Relaxed point defects in CuInS2 (P-4m2)

Each is one defect in a periodic cell, named by the atoms that it adds and removes. Nearby atoms may have rearranged, and its site needn't be the most stable one. Unless it was free, the lattice is the bulk crystal's, which may come from another functional.

One S vacancy (Cu12In12S23, charge -2), relaxed in r2SCAN:
47
Lattice="-3.9319 -7.8638 -5.49 3.9319 -7.8638 5.49 -7.8638 3.9319 5.49" pbc="T T T"
In -5.47 -6.03 -3.355
In -2.315 -5.835 -3.19
In -1.92 -9.75 -2.628
S -5.895 -7.8 -1.277
S -5.862 -4.109 -1.349
S -1.963 -7.749 -1.234
S -1.957 -4.01 -1.199
S -1.975 -11.793 -1.138
Cu -3.942 -7.865 -0.071
Cu -3.959 -3.94 -0.065
Cu -7.808 -7.833 -0.041
Cu -0.03 -7.794 -0.012
Cu -7.748 -3.959 -0.031
Cu -0.018 -3.956 -0.014
Cu -3.969 -11.784 0.075
S -3.937 -5.908 1.244
S -7.754 -2.003 1.193
S -3.894 -1.99 1.229
S -3.951 -9.794 1.259
S -0.04 -9.734 1.308
S -7.861 -5.908 1.251
S 0.014 -5.877 1.283
S 0.043 -2.039 1.324
In -5.886 -1.962 2.733
In -2.016 -9.922 2.843
In -5.908 -9.845 2.779
In -5.889 -5.876 2.761
In -1.982 -5.911 2.775
In 1.977 -5.907 2.813
In -1.976 -1.923 2.808
In 1.924 -9.905 2.858
S -5.903 -11.783 4.347
S -5.881 -7.86 4.308
S -1.977 -7.881 4.284
S -5.885 -3.924 4.31
S -1.985 -3.935 4.296
S -5.892 -0.016 4.304
S 1.954 -7.868 4.351
Cu -7.846 -7.459 5.308
Cu -7.875 3.617 5.393
Cu -3.909 -7.869 5.573
Cu -0.038 -7.851 5.567
Cu -3.931 -3.928 5.557
S -0.12 -5.884 6.739
S -3.937 -1.934 6.746
S -4 -5.897 6.778
In -1.991 -5.906 8.268

One S vacancy (Cu12In12S23, charge -1, atomic moments summing to 0.7 μB), relaxed in r2SCAN:
47
Lattice="-3.9319 -7.8638 -5.49 3.9319 -7.8638 5.49 -7.8638 3.9319 5.49" pbc="T T T"
In -5.448 -5.923 -3.029
In -2.393 -5.898 -3
In -1.952 -9.774 -2.683
S -1.981 -11.795 -1.181
S -5.889 -7.819 -1.238
S -1.956 -7.807 -1.22
S -5.911 -4.018 -1.247
S -1.98 -3.991 -1.219
Cu -3.928 -7.863 -0.035
Cu -7.836 -7.837 -0.036
Cu -0.005 -7.819 -0.002
Cu -7.824 -3.917 0.024
Cu -3.957 -3.933 -0.041
Cu -3.951 -11.797 0.08
S -7.871 -5.9 1.243
S -3.926 -5.901 1.236
S -3.922 -9.805 1.261
S -0.006 -9.77 1.294
S 0.004 -5.879 1.257
S -7.93 -1.972 1.255
S -3.948 -1.989 1.251
S -0.005 -2.026 1.291
In -5.891 -5.88 2.744
In -5.97 -1.967 2.731
In -1.983 -9.882 2.835
In 1.989 -9.893 2.806
In -5.902 -9.84 2.752
In -1.974 -5.917 2.778
In 1.979 -5.903 2.768
In -2.01 -1.935 2.805
S -5.889 -11.801 4.293
S -5.866 -7.863 4.289
S -1.965 -7.873 4.315
S 1.931 -7.869 4.305
S -5.888 -3.931 4.29
S -1.946 -3.94 4.294
S -5.894 -0.01 4.289
Cu -7.851 -7.425 5.21
Cu -7.875 3.499 5.215
Cu -3.92 -3.924 5.504
Cu -7.884 -0.019 5.45
Cu -3.912 -7.865 5.574
Cu -0.027 -7.853 5.582
S -3.931 -1.946 6.719
S -3.924 -5.877 6.751
S 0.066 -5.89 6.763
In -1.892 -5.921 8.227

One In vacancy (Cu12In11S24, charge -3), relaxed in r2SCAN:
47
Lattice="-3.9319 -7.8638 -5.49 3.9319 -7.8638 5.49 -7.8638 3.9319 5.49" pbc="T T T"
In -5.711 -5.899 -2.84
In -1.981 -9.656 -2.645
S -1.968 -4.076 -1.269
S -1.961 -11.771 -1.242
S -5.895 -7.851 -1.228
S -1.954 -7.732 -1.25
S -5.914 -3.962 -1.234
Cu -3.863 -7.852 -0.054
Cu -3.88 -3.896 -0.073
Cu -0.028 -15.665 0.047
Cu -3.917 -11.79 0.001
Cu -0.052 -7.866 -0.034
Cu -7.871 -3.866 0.036
Cu -0.079 -3.886 -0.048
Cu -0.026 -11.859 0.06
S -3.942 -9.816 1.242
S 0.026 -9.83 1.232
S -7.892 -5.89 1.233
S -3.957 -5.881 1.221
S 0.025 -5.879 1.214
S -3.964 -1.961 1.244
S 0.014 -1.957 1.242
S 0.153 -13.768 1.268
S -7.996 -1.965 1.256
In -1.935 -9.865 2.74
In -5.924 -5.883 2.748
In -1.962 -5.903 2.699
In -6.07 -1.961 2.655
In -1.972 -1.942 2.722
In 1.966 -10.011 2.834
In -5.895 -9.842 2.791
In 1.956 -5.903 2.777
S -1.978 -7.859 4.239
S 1.967 -7.899 4.241
S -1.961 -3.934 4.249
S -5.916 -11.831 4.272
S -5.91 -7.848 4.272
S -5.9 -3.909 4.263
S -5.913 -0.016 4.266
Cu -3.923 -7.925 5.533
Cu -0.001 -7.869 5.473
Cu -3.936 -3.925 5.484
Cu -3.938 0.019 5.473
S -3.939 -5.896 6.714
S 0.026 -5.904 6.725
S -3.926 -1.955 6.727
In -1.958 -5.924 8.223

One In vacancy (Cu12In11S24, charge -2, atomic moments summing to 0.9 μB), loosely relaxed in r2SCAN:
47
Lattice="-3.9319 -7.8638 -5.49 3.9319 -7.8638 5.49 -7.8638 3.9319 5.49" pbc="T T T"
In -5.728 -5.9 -2.835
In -1.975 -9.663 -2.661
S -1.969 -4.046 -1.252
S -1.964 -11.768 -1.244
S -5.893 -7.851 -1.234
S -1.953 -7.745 -1.244
S -5.908 -3.957 -1.237
Cu -3.859 -7.853 -0.052
Cu -3.877 -3.896 -0.062
Cu -0.03 -15.66 0.042
Cu -3.914 -11.796 0.006
Cu -0.059 -7.869 -0.027
Cu -7.863 -7.834 -0.014
Cu -7.859 -3.854 0.033
Cu -0.079 -3.889 -0.042
Cu -0.034 -11.878 0.061
S -3.94 -9.815 1.229
S 0.019 -9.84 1.219
S -7.885 -5.877 1.229
S -3.963 -5.884 1.227
S 0.026 -5.882 1.229
S -3.966 -1.964 1.24
S 0.008 -1.951 1.229
S 0.148 -13.775 1.276
S -8.011 -1.967 1.273
In -1.945 -9.859 2.737
In -1.97 -5.903 2.709
In -6.069 -1.965 2.657
In -1.979 -1.946 2.725
In 1.97 -9.997 2.812
In -5.893 -9.836 2.775
In -5.924 -5.882 2.757
In 1.971 -5.9 2.774
S -1.974 -7.863 4.242
S 1.964 -7.899 4.239
S -1.957 -3.933 4.25
S -5.911 -11.82 4.266
S -5.912 -7.855 4.272
S -5.901 -3.908 4.266
S -5.908 -0.017 4.267
Cu -3.925 -7.941 5.531
Cu 0.004 -7.87 5.479
Cu -3.933 -3.929 5.486
S -3.933 -5.905 6.707
S 0.023 -5.907 6.723
S -3.923 -1.952 6.717
In -1.957 -5.923 8.226

One interstitial S atom (Cu12In12S25, charge -2), loosely relaxed in r2SCAN:
49
Lattice="-3.9319 -7.8638 -5.49 3.9319 -7.8638 5.49 -7.8638 3.9319 5.49" pbc="T T T"
S -4.129 -7.815 -3.453
In -2.202 -5.981 -2.884
In -2.247 -9.69 -2.82
In -5.731 -5.96 -2.713
S -1.953 -4.063 -1.264
S -1.988 -11.632 -1.223
S -5.913 -3.93 -1.16
S -1.9 -7.812 -1.121
S -6.056 -7.837 -0.927
Cu -3.934 -7.855 0.027
Cu -7.903 -3.944 -0.017
Cu -3.892 -3.918 -0.028
Cu -3.91 -11.794 0.068
S -0.001 -2.695 1.003
S -0.045 -12.819 1.225
S -3.9 -5.859 1.247
S -7.93 -1.99 1.219
S -3.826 -1.982 1.233
S -3.909 -9.823 1.302
S 0.052 -9.502 1.278
S -7.997 -5.85 1.279
S 0.041 -6.045 1.416
In -5.87 -2.03 2.61
In -5.948 -5.866 2.656
In 1.972 -9.91 2.792
In -5.902 -9.85 2.8
In -1.893 -9.85 2.784
In -1.977 -5.851 2.832
In -1.788 -1.824 2.754
In 1.978 -5.865 2.946
S -5.837 -7.787 4.208
S -5.804 -3.928 4.221
S -5.838 -0.138 4.191
S -5.952 -11.865 4.279
S -1.943 -7.856 4.326
S 2.006 -7.936 4.326
S -1.936 -3.861 4.317
Cu -7.816 -7.24 5.223
Cu -7.81 -0.587 5.229
Cu -7.766 -3.764 5.334
Cu -7.859 3.268 5.4
Cu -3.919 -7.875 5.517
Cu 0.033 -7.864 5.537
Cu -3.89 -3.934 5.537
Cu -4.062 -0.014 5.681
S -3.914 -5.914 6.745
S 0.07 -5.905 6.77
S -3.987 -2.006 6.832
In -1.921 -5.967 8.243

One interstitial S atom (Cu12In12S25, charge -1, atomic moments summing to 0.8 μB), relaxed in r2SCAN:
49
Lattice="-3.9319 -7.8638 -5.49 3.9319 -7.8638 5.49 -7.8638 3.9319 5.49" pbc="T T T"
S -4.018 -7.516 -3.678
In -2.201 -5.925 -2.791
In -2.138 -9.679 -2.75
In -5.834 -5.957 -2.641
S -1.998 -11.718 -1.247
S -1.918 -3.997 -1.166
S -1.911 -7.81 -1.099
S -5.979 -7.908 -0.995
S -5.986 -3.961 -1.012
Cu -3.905 -3.927 0.019
Cu -3.911 -11.811 0.052
Cu -3.913 -7.889 0.061
Cu -7.966 -3.959 0.08
S 0.076 -9.463 1.102
S 0.002 -2.493 1.101
S -3.863 -1.963 1.232
S -3.847 -9.863 1.287
S -7.972 -5.919 1.28
S -3.917 -5.897 1.27
S -7.997 -1.98 1.257
S 0.038 -5.944 1.394
S -0.153 -12.349 1.755
In -5.909 -2.011 2.614
In -1.79 -10.031 2.743
In -5.85 -9.891 2.741
In -5.946 -5.908 2.702
In -1.998 -5.927 2.849
In -1.852 -1.858 2.753
In 2.027 -5.918 2.881
S -5.911 -11.897 4.224
S 1.959 -7.989 4.236
S -5.882 -7.878 4.216
S -5.817 -3.919 4.201
S -5.834 -0.097 4.196
S -1.951 -7.966 4.259
S -1.93 -3.908 4.295
Cu -7.862 -7.468 5.25
Cu -7.78 -0.397 5.329
Cu -7.87 3.375 5.292
Cu -7.757 -3.656 5.372
Cu -3.92 -7.93 5.461
Cu 0.006 -7.885 5.477
Cu -3.894 -3.977 5.497
Cu -4.008 -0.053 5.626
S -3.916 -5.966 6.682
S 0.083 -5.939 6.725
S -3.943 -2.044 6.782
In -5.925 -6.042 8.183
In -1.926 -5.978 8.169

One interstitial Cu atom (Cu13In12S24, charge +1), relaxed in r2SCAN:
49
Lattice="-3.9319 -7.8638 -5.49 3.9319 -7.8638 5.49 -7.8638 3.9319 5.49" pbc="T T T"
Cu -3.927 -7.858 -5.416
In -6.011 -5.806 -2.754
Cu -3.92 -7.865 -2.733
S -5.921 -7.873 -1.288
S -1.931 -7.879 -1.266
S -1.958 -11.846 -1.19
S -5.91 -3.895 -1.213
S -1.971 -3.892 -1.186
Cu -3.934 -7.879 -0.073
Cu -7.877 -3.913 -0.018
Cu -3.951 -3.932 -0.004
S -3.94 -9.828 1.194
S 0 -9.837 1.237
S -7.808 -5.893 1.18
S -3.914 -5.917 1.173
S 0.019 -5.894 1.219
S -3.96 -1.955 1.181
S -7.841 -1.946 1.191
S 0.002 -13.737 1.292
S 0.024 -1.987 1.284
In -5.894 -9.841 2.74
In -1.986 -9.807 2.73
In -9.7 -6.008 2.747
In -5.851 -5.913 2.729
In -1.962 -5.925 2.719
In -2.058 -2.073 2.731
In -5.896 -1.969 2.741
In 1.968 -9.802 2.757
In -9.728 -1.873 2.762
S -5.902 -3.942 4.246
S -5.916 -11.792 4.285
S -5.887 -7.872 4.261
S -1.969 -7.86 4.263
S 1.985 -7.863 4.306
S -1.982 -3.977 4.273
S -5.885 0.004 4.259
Cu -7.842 -7.818 5.448
Cu -7.848 -0.041 5.435
Cu -3.928 -7.838 5.475
Cu -0.005 -7.85 5.461
Cu -7.804 -3.939 5.539
Cu -3.952 -3.939 5.472
Cu -0.016 -3.921 5.471
Cu -3.974 -0.017 5.534
S -3.952 -5.89 6.707
S -0.053 -5.887 6.681
S -3.923 -1.985 6.7
In -2.003 -5.884 8.238
In -5.876 -2.002 8.236

One interstitial In atom (Cu12In13S24, charge +3), relaxed in r2SCAN:
49
Lattice="-3.9319 -7.8638 -5.49 3.9319 -7.8638 5.49 -7.8638 3.9319 5.49" pbc="T T T"
In -3.895 -7.865 -2.76
In -6.166 -5.657 -2.753
S -5.985 -7.876 -1.333
S -1.797 -7.88 -1.312
S -1.966 -11.908 -1.154
S -5.892 -3.84 -1.188
S -1.961 -3.817 -1.13
Cu -3.885 -7.878 -0.048
Cu -7.852 -3.901 -0.013
Cu -3.946 -3.929 0.016
S -7.731 -5.895 1.131
S -3.873 -5.915 1.146
S -3.99 -1.942 1.142
S -3.928 -9.831 1.165
S 0.003 -9.845 1.235
S 0.045 -5.906 1.214
S -7.801 -1.932 1.152
S 0.014 -13.638 1.334
S 0.053 -2.076 1.326
In -5.877 -9.838 2.722
In -1.987 -9.775 2.714
In -1.936 -5.962 2.704
In -5.787 -5.932 2.718
In -2.194 -2.231 2.728
In -5.892 -1.978 2.737
In 1.97 -9.764 2.752
In -9.516 -6.164 2.751
In -9.567 -1.697 2.772
S -5.868 -3.957 4.22
S -5.868 0.004 4.241
S -5.873 -11.788 4.281
S -5.862 -7.882 4.252
S -1.972 -7.86 4.26
S 1.98 -7.856 4.332
S -1.98 -4.041 4.293
Cu -7.828 -11.758 5.444
Cu -7.822 -7.751 5.366
Cu -0.024 -7.848 5.442
Cu -7.818 -0.115 5.379
Cu -3.916 -7.822 5.469
Cu -3.945 -3.964 5.467
Cu -0.028 -3.929 5.478
Cu -7.7 -3.953 5.576
Cu -4.011 -0.034 5.567
S -0.109 -5.897 6.645
S -3.972 -5.896 6.705
S -3.905 -2.004 6.682
In -2.043 -5.878 8.23
In -5.848 -2.033 8.223

One interstitial In atom (Cu12In13S24, charge +1), loosely relaxed in r2SCAN:
49
Lattice="-3.9319 -7.8638 -5.49 3.9319 -7.8638 5.49 -7.8638 3.9319 5.49" pbc="T T T"
In -1.949 -9.78 -2.665
In -6.086 -5.852 -2.663
In -2.001 -5.922 -2.692
S -1.979 -11.793 -1.236
S -5.877 -7.831 -1.192
S -5.808 -3.877 -1.208
S -1.97 -3.938 -1.208
S -1.944 -7.838 -1.116
Cu -7.86 -7.745 -0.071
Cu -0.046 -11.791 -0.024
Cu -3.915 -7.782 0.011
Cu -0.008 -7.859 0.082
Cu -3.893 -3.93 0.059
In -9.811 -3.89 0.503
Cu -0.671 -0.025 0.488
Cu -7.149 -3.834 0.569
S -3.877 -9.791 1.104
S -0.014 -9.854 1.214
S 0.029 -5.868 1.222
S -0.174 -13.662 1.312
S -7.717 -5.931 1.33
S -3.894 -5.878 1.27
S -0.086 -2.084 1.303
S -3.921 -1.97 1.266
S -7.744 -1.762 1.325
In -5.916 -9.62 2.451
In 1.944 -9.882 2.723
In -1.991 -9.808 2.715
In -1.905 -5.88 2.753
In -2.019 -1.978 2.849
In -5.764 -5.901 2.888
In -5.811 -1.933 2.868
S -5.735 -11.792 3.548
S -1.94 -7.865 4.242
S 1.913 -7.89 4.2
S -5.938 -7.949 4.275
S -1.984 -3.952 4.32
S -5.928 -3.909 4.335
S -5.901 0.109 4.275
Cu -3.921 -7.846 5.346
Cu -7.876 -0.026 5.443
Cu 0.003 -7.937 5.475
Cu -3.945 -3.881 5.492
Cu 0.004 -3.935 5.461
S -4.059 -5.908 6.574
S 0.008 -5.942 6.596
S -4.016 -1.874 6.591
In -2.046 -6.096 7.932
In -5.875 -1.95 8.225

One interstitial In atom (Cu12In13S24, charge +2, atomic moments summing to 0.8 μB), relaxed in r2SCAN:
49
Lattice="-3.9319 -7.8638 -5.49 3.9319 -7.8638 5.49 -7.8638 3.9319 5.49" pbc="T T T"
In -3.904 -7.858 -2.757
In -6.077 -5.736 -2.762
S -1.961 -11.849 -1.184
S -6.079 -7.886 -1.219
S -1.716 -7.869 -1.192
S -5.915 -3.868 -1.215
S -1.987 -3.881 -1.181
Cu -3.905 -7.885 -0.061
Cu -7.87 -3.913 -0.022
Cu -3.967 -3.931 -0.013
S -3.879 -5.911 1.139
S -3.967 -1.959 1.147
S 0.013 -13.545 1.194
S -3.922 -9.83 1.184
S 0.034 -9.839 1.246
S -7.777 -5.887 1.16
S 0.058 -5.897 1.233
S 0.03 -2.163 1.212
S -7.808 -1.942 1.154
In -5.879 -9.834 2.73
In -1.964 -9.789 2.714
In -9.615 -6.061 2.747
In -5.806 -5.91 2.698
In -1.94 -5.944 2.704
In -2.129 -2.163 2.73
In -5.883 -1.984 2.721
In -9.639 -1.796 2.739
S -5.845 -7.856 4.231
S -5.834 -3.95 4.224
S -5.893 -0.015 4.232
S -5.893 -11.791 4.275
S -1.962 -7.859 4.255
S 1.983 -7.865 4.329
S -1.965 -4.016 4.289
Cu -7.814 -7.73 5.346
Cu -7.853 -0.122 5.361
Cu -7.836 -11.769 5.503
Cu -3.91 -7.827 5.472
Cu -0.016 -7.848 5.458
Cu -3.92 -3.961 5.481
Cu -0.005 -3.923 5.48
Cu -7.662 -3.945 5.599
Cu -4.048 -0.033 5.591
S -3.951 -5.901 6.715
S -0.075 -5.891 6.662
S -3.921 -2.008 6.71
In -2.01 -5.889 8.237
In -5.876 -5.858 8.257
In -5.855 -2.014 8.257

S in place of one Cu atom (Cu11In12S25, charge +1), relaxed in r2SCAN:
48
Lattice="-3.9319 -7.8638 -5.49 3.9319 -7.8638 5.49 -7.8638 3.9319 5.49" pbc="T T T"
In -5.951 -5.904 -2.785
S -5.873 -7.882 -1.289
S -5.819 -3.94 -1.266
S -2.019 -11.827 -1.235
S -2.024 -7.896 -1.233
S -1.961 -3.93 -1.248
Cu -7.82 -7.858 -0.037
Cu -3.969 -7.911 0.025
Cu -7.686 -3.928 -0.001
Cu -3.889 -3.923 -0.002
S -11.172 -3.864 0.525
S 0.055 -13.467 1.231
S -4.003 -9.868 1.241
S -0.063 -9.796 1.196
S -0.048 -5.969 1.194
S -7.825 -5.907 1.204
S -3.929 -5.908 1.176
S -7.828 -1.955 1.211
S -3.923 -1.951 1.183
S 0.048 -2.293 1.25
In -2.013 -9.804 2.736
In 1.883 -9.8 2.747
In -5.986 -9.743 2.725
In -9.771 -5.93 2.747
In -5.86 -5.871 2.717
In -1.992 -5.916 2.734
In 1.901 -5.935 2.727
In -5.857 -1.98 2.723
In -1.976 -2.01 2.71
In -9.754 -1.986 2.771
S 1.821 -7.859 4.223
S -2.049 -7.86 4.276
S -5.898 -7.817 4.271
S -5.921 -3.928 4.251
S -2.01 -3.948 4.255
S -5.867 -0.027 4.265
S -5.735 -11.761 4.36
Cu -7.908 -7.713 5.368
Cu -7.9 -3.95 5.429
Cu -7.868 -0.171 5.395
Cu -3.976 -7.827 5.537
Cu -0.091 -7.825 5.47
Cu -3.968 -3.918 5.469
Cu -0.047 -3.936 5.456
S -3.991 -5.857 6.724
S -0.075 -5.87 6.715
S -3.98 -1.952 6.687
In -2.05 -5.949 8.234

S in place of one In atom (Cu12In11S25, charge +1), loosely relaxed in r2SCAN:
48
Lattice="-3.9319 -7.8638 -5.49 3.9319 -7.8638 5.49 -7.8638 3.9319 5.49" pbc="T T T"
In -5.812 -5.891 -2.817
S -1.843 -6.133 -2.499
S -1.975 -11.769 -1.238
S -5.874 -7.84 -1.247
S -1.918 -7.775 -1.201
S -5.896 -3.942 -1.241
S -2.021 -3.974 -1.105
Cu -0.034 -15.647 0.022
Cu -0.015 -11.765 -0.013
Cu -3.915 -7.819 -0.006
Cu 0.024 -7.826 0.037
Cu -7.873 -3.927 -0.033
Cu -3.962 -3.858 0.025
Cu -0.059 -3.881 -0.006
S 0.022 -13.705 1.112
S -3.905 -9.798 1.184
S -0.013 -9.805 1.221
S -7.851 -5.905 1.187
S -3.932 -5.861 1.241
S -7.883 -2.025 1.163
S -3.961 -1.912 1.232
S -0.023 -1.92 1.21
S -0.002 -5.869 1.258
In -5.888 -9.834 2.712
In -9.827 -5.924 2.666
In -5.903 -5.906 2.748
In -5.962 -1.969 2.73
In 1.972 -9.933 2.76
In -1.976 -9.826 2.759
In -1.974 -5.903 2.779
In -2 -1.967 2.753
S -5.915 -11.799 4.233
S -5.896 -7.873 4.245
S -1.976 -7.875 4.297
S 1.963 -7.911 4.25
S -5.898 -3.934 4.263
S -1.978 -3.927 4.278
S -5.929 -0.006 4.266
Cu -3.929 -0.012 5.447
Cu -3.94 -7.934 5.52
Cu 0.016 -7.817 5.479
Cu -3.939 -3.956 5.499
Cu -0.005 -3.919 5.464
S -3.935 -5.931 6.713
S 0.024 -5.869 6.701
S -3.928 -1.967 6.688
In -1.943 -5.911 8.217
In -5.868 -1.995 8.243

Cu in place of one S atom (Cu13In12S23, charge +1), relaxed in r2SCAN:
48
Lattice="-3.9319 -7.8638 -5.49 3.9319 -7.8638 5.49 -7.8638 3.9319 5.49" pbc="T T T"
In -5.663 -5.903 -2.835
In -2.171 -5.907 -2.844
S -1.997 -11.806 -1.18
S -5.858 -7.836 -1.231
S -1.979 -7.845 -1.236
S -5.879 -3.984 -1.211
S -1.988 -3.969 -1.227
Cu -7.827 -7.851 -0.042
Cu -3.914 -7.864 0.015
Cu -0.02 -7.85 -0.012
Cu -7.818 -3.932 0.032
Cu -3.926 -3.935 0.024
Cu 0.02 -13.739 0.722
S -3.921 -9.82 1.246
S -7.851 -5.918 1.238
S -0.012 -5.898 1.237
S -7.918 -1.98 1.241
S -0.007 -9.774 1.292
S -3.928 -5.909 1.251
S -3.963 -1.978 1.253
S -0.022 -2.025 1.263
In -5.897 -9.83 2.728
In -1.995 -9.847 2.823
In -9.816 -5.878 2.753
In -5.887 -5.888 2.764
In -1.972 -5.908 2.782
In -5.951 -1.982 2.765
In -2.016 -1.966 2.791
S -5.879 -11.77 4.318
S -5.879 -7.89 4.321
S -1.965 -7.866 4.321
S 1.932 -7.836 4.315
S -5.894 -3.942 4.302
S -1.961 -3.936 4.3
S -5.891 -0.01 4.293
Cu -7.869 -7.506 5.262
Cu -7.873 3.612 5.277
Cu -3.929 -3.934 5.508
Cu -7.879 -0.02 5.455
Cu -3.91 -7.86 5.557
Cu -0.034 -7.847 5.577
Cu -0.036 -3.944 5.554
S -3.923 -1.945 6.7
S -3.9 -5.881 6.752
S 0.069 -5.887 6.757
In -5.891 -1.961 8.214
In -5.861 -5.921 8.274
In -1.903 -5.914 8.264

Cu in place of one S atom (Cu13In12S23, charge -1), loosely relaxed in r2SCAN:
48
Lattice="-3.9319 -7.8638 -5.49 3.9319 -7.8638 5.49 -7.8638 3.9319 5.49" pbc="T T T"
In -5.883 -6.005 -3.024
In -1.916 -9.838 -2.564
S -2.013 -7.718 -1.328
S -5.925 -4.054 -1.275
S -2.004 -4.046 -1.287
S -5.95 -7.854 -1.221
S -1.884 -11.934 -1.005
Cu -3.942 -7.857 -0.081
Cu -0.08 -7.746 -0.093
Cu -3.958 -3.931 -0.073
Cu -7.876 -7.849 0.018
Cu -7.813 -3.951 0.041
Cu -0.088 -3.952 -0.024
Cu -3.963 -11.812 0.075
Cu -0.331 -13.622 0.592
S -3.951 -9.806 1.216
S -3.918 -5.899 1.201
S -7.741 -1.974 1.188
S -3.904 -2.001 1.222
S -0.053 -9.67 1.27
S -7.887 -5.912 1.257
S 0.005 -5.874 1.268
S 0.043 -2.059 1.332
In -10.118 -1.901 2.22
In -5.908 -9.838 2.747
In -5.873 -5.836 2.697
In -5.882 -1.946 2.743
In -2.025 -9.913 2.801
In 1.894 -9.885 2.841
In -1.988 -5.916 2.759
In 1.963 -5.943 2.796
In -1.982 -1.953 2.787
S -5.801 -7.821 4.229
S -5.902 -11.776 4.329
S -1.968 -7.89 4.255
S -5.906 -3.916 4.279
S -1.974 -3.946 4.282
S -5.935 -0.018 4.321
S 1.953 -7.877 4.383
Cu -7.71 -7.408 5.3
Cu -7.852 3.62 5.407
Cu -3.883 -7.855 5.545
Cu -3.942 -3.933 5.504
Cu -0.051 -7.876 5.555
S -0.27 -5.914 6.734
S -3.955 -1.961 6.734
S -4.043 -5.886 6.75
In -2.104 -5.917 8.302

Cu in place of one S atom (Cu13In12S23, charge -3), relaxed in r2SCAN:
48
Lattice="-3.9319 -7.8638 -5.49 3.9319 -7.8638 5.49 -7.8638 3.9319 5.49" pbc="T T T"
In -5.617 -5.938 -3.289
In -1.9 -9.695 -2.638
S -5.79 -4.065 -1.368
S -5.856 -7.765 -1.321
S -2.003 -7.676 -1.266
S -1.86 -4.137 -1.301
S -2.119 -11.561 -1.028
Cu -3.842 -3.945 -0.129
Cu -7.767 -7.873 -0.038
Cu -3.951 -7.934 0.028
Cu -0.082 -7.691 0.029
Cu -7.648 -4.038 -0.026
Cu -0.021 -13.733 0.176
Cu -4.095 -11.621 0.225
S -7.683 -2.03 1.138
S -3.832 -5.881 1.211
S -3.864 -2.046 1.235
S -0.125 -9.639 1.346
S -7.811 -5.949 1.281
S 0.052 -2.13 1.339
S -4.252 -9.731 1.515
S 0.207 -5.895 1.468
In -10.086 -1.95 2.184
In -5.786 -5.787 2.708
In -5.857 -1.972 2.734
In 1.868 -9.986 2.814
In -2.175 -9.876 2.804
In -1.874 -5.894 2.772
In -1.946 -1.946 2.829
In -6.452 -9.816 3.33
S -5.746 -12.05 4.347
S -1.982 -7.865 4.28
S -5.956 -3.886 4.296
S -2.029 -3.935 4.318
S -5.86 -0.055 4.286
S 1.938 -8.093 4.384
S -5.823 -7.566 4.37
Cu -7.891 -7.296 5.259
Cu -7.795 3.412 5.279
Cu -0.048 -7.921 5.538
Cu -3.996 -3.93 5.522
Cu -7.828 -0.146 5.531
Cu -3.888 -7.858 5.585
S -0.14 -5.904 6.642
S -3.964 -1.96 6.671
S -4.009 -5.883 6.79
In -1.976 -5.998 8.208
In -5.559 -1.94 8.672

Cu in place of one In atom (Cu13In11S24, charge -2), loosely relaxed in r2SCAN:
48
Lattice="-3.9319 -7.8638 -5.49 3.9319 -7.8638 5.49 -7.8638 3.9319 5.49" pbc="T T T"
Cu -3.933 -7.811 -5.441
In -5.759 -5.892 -2.811
In -1.982 -9.709 -2.678
S -1.956 -7.713 -1.302
S -1.961 -4.092 -1.302
S -1.942 -11.779 -1.226
S -5.891 -7.857 -1.233
S -5.922 -3.946 -1.223
Cu -3.87 -7.837 -0.061
Cu -3.889 -3.94 -0.073
Cu -3.913 -11.78 -0.004
Cu -0.049 -7.862 -0.049
Cu -7.866 -7.845 -0.02
Cu -7.884 -3.872 0.041
Cu -0.06 -3.931 -0.036
Cu 0.007 -11.836 0.058
S -3.93 -9.802 1.225
S 0.015 -9.815 1.228
S -7.886 -5.888 1.227
S -3.946 -5.89 1.22
S 0.005 -5.899 1.225
S -3.956 -1.984 1.216
S 0.005 -1.973 1.223
S 0.167 -13.759 1.302
S -8.014 -1.965 1.302
In -1.946 -9.85 2.745
In -5.917 -5.889 2.744
In -1.971 -5.907 2.73
Cu -9.819 -1.972 2.729
In -6.017 -1.966 2.675
In -1.976 -1.951 2.719
In 1.963 -9.96 2.817
In -5.893 -9.833 2.762
In 1.957 -5.903 2.766
S -5.908 -11.809 4.269
S -5.9 -7.855 4.268
S -1.985 -7.867 4.268
S 1.978 -7.887 4.263
S -5.899 -3.919 4.26
S -1.96 -3.929 4.257
S -5.907 -0.012 4.261
Cu -3.943 -7.916 5.543
Cu 0.003 -7.865 5.484
Cu -3.935 -3.927 5.485
S -3.94 -5.894 6.719
S 0.028 -5.892 6.721
S -3.93 -1.952 6.716
In -1.956 -5.911 8.228

Cu in place of one In atom (Cu13In11S24, charge -1, atomic moments summing to 0.9 μB), loosely relaxed in r2SCAN:
48
Lattice="-3.9319 -7.8638 -5.49 3.9319 -7.8638 5.49 -7.8638 3.9319 5.49" pbc="T T T"
In -5.775 -5.895 -2.801
In -1.979 -9.707 -2.691
S -1.957 -7.702 -1.295
S -1.961 -4.099 -1.297
S -1.951 -11.767 -1.23
S -5.887 -7.857 -1.233
S -5.911 -3.94 -1.226
Cu -3.864 -7.838 -0.051
Cu -3.878 -3.934 -0.066
Cu 0.002 -15.673 0.043
Cu -3.913 -11.787 0.002
Cu -0.059 -7.863 -0.031
Cu -7.86 -7.838 -0.015
Cu -7.876 -3.869 0.03
Cu -0.059 -3.931 -0.035
Cu -0.001 -11.843 0.052
S -3.927 -9.804 1.214
S 0.009 -9.826 1.224
S -7.882 -5.877 1.225
S -3.95 -5.886 1.226
S 0.006 -5.897 1.237
S -3.96 -1.984 1.214
S -0.003 -1.967 1.217
S 0.161 -13.76 1.303
S -8.016 -1.967 1.302
In -5.892 -9.828 2.746
In -1.956 -9.842 2.744
In -1.977 -5.906 2.738
Cu -9.817 -1.97 2.736
In -6.012 -1.971 2.684
In -1.985 -1.957 2.728
In 1.97 -9.955 2.799
In -5.916 -5.887 2.751
In 1.968 -5.9 2.766
S -5.903 -11.8 4.259
S -5.907 -7.861 4.265
S -1.98 -7.869 4.272
S 1.976 -7.894 4.262
S -5.907 -3.919 4.269
S -1.961 -3.931 4.262
S -5.903 -0.013 4.26
Cu -3.948 -7.924 5.53
Cu 0.007 -7.867 5.486
Cu -3.937 -3.932 5.487
S -3.933 -5.907 6.714
S 0.03 -5.897 6.717
S -3.931 -1.953 6.709
In -1.95 -5.911 8.227
